Relaxed point defects in Sc6N5 (C2/m)

Each is one defect in a periodic cell, named by the atoms that it adds and removes. Nearby atoms may have rearranged, and its site needn't be the most stable one. Unless it was free, the lattice is the bulk crystal's, which may come from another functional.

One interstitial N atom (N31Sc36), relaxed in r2SCAN with the lattice free:
67
Lattice="0 9.5683 0 -8.2918 -4.7841 -0.0041 -0.9449 4.7841 10.407" pbc="T T T"
Sc -7.293 0.01 1.233
Sc -1.767 0.01 1.232
Sc -7.373 -3.176 1.323
Sc -4.645 -1.647 1.274
Sc -4.645 1.667 1.274
Sc -1.883 3.134 1.278
Sc -7.373 3.196 1.323
Sc -4.6 4.794 1.292
Sc -1.883 6.455 1.278
N -6.452 -1.574 2.593
N -6.452 1.595 2.593
N -0.934 1.612 2.595
N -3.678 3.193 2.596
N -6.452 4.794 2.593
N -3.678 6.396 2.596
N -0.934 7.977 2.595
Sc -8.259 -1.647 3.912
Sc -8.259 1.667 3.912
Sc -2.729 1.671 3.912
Sc -5.531 3.196 3.864
Sc -8.303 4.794 3.895
Sc -5.531 6.393 3.864
Sc -2.729 7.918 3.912
Sc -5.611 0.01 3.953
Sc -2.845 4.794 3.959
N -7.382 0.01 5.192
N -4.613 1.597 5.208
N -7.385 3.193 5.204
N -1.85 3.2 5.195
N -4.605 4.794 5.212
N -7.385 6.396 5.204
N -1.85 6.389 5.195
N -4.613 7.992 5.208
N -1.857 9.579 5.202
Sc -6.382 4.794 6.449
Sc -0.852 4.794 6.444
Sc -3.614 9.579 6.429
Sc -6.497 1.682 6.464
Sc -3.747 3.126 6.468
Sc -3.747 6.463 6.468
Sc -6.497 7.907 6.464
Sc -0.973 7.923 6.468
Sc -0.973 11.234 6.468
N -8.306 1.604 7.797
N -5.543 3.201 7.796
N -5.543 6.388 7.796
N -8.306 7.985 7.797
N -2.778 7.982 7.799
N -2.778 11.176 7.799
Sc -7.352 3.123 9.13
Sc -7.352 6.466 9.13
Sc -1.81 6.463 9.129
Sc -4.584 7.923 9.13
Sc -7.467 9.579 9.145
Sc -4.584 11.234 9.13
Sc -1.81 12.694 9.129
Sc -4.705 4.794 9.154
Sc -1.943 9.579 9.169
N -6.464 1.612 10.389
N -3.707 3.2 10.403
N -6.467 4.794 10.401
N -0.952 4.794 10.386
N -3.707 6.389 10.403
N -6.464 7.977 10.389
N -0.944 7.992 10.39
N -3.7 9.579 10.395
N -0.944 11.165 10.39
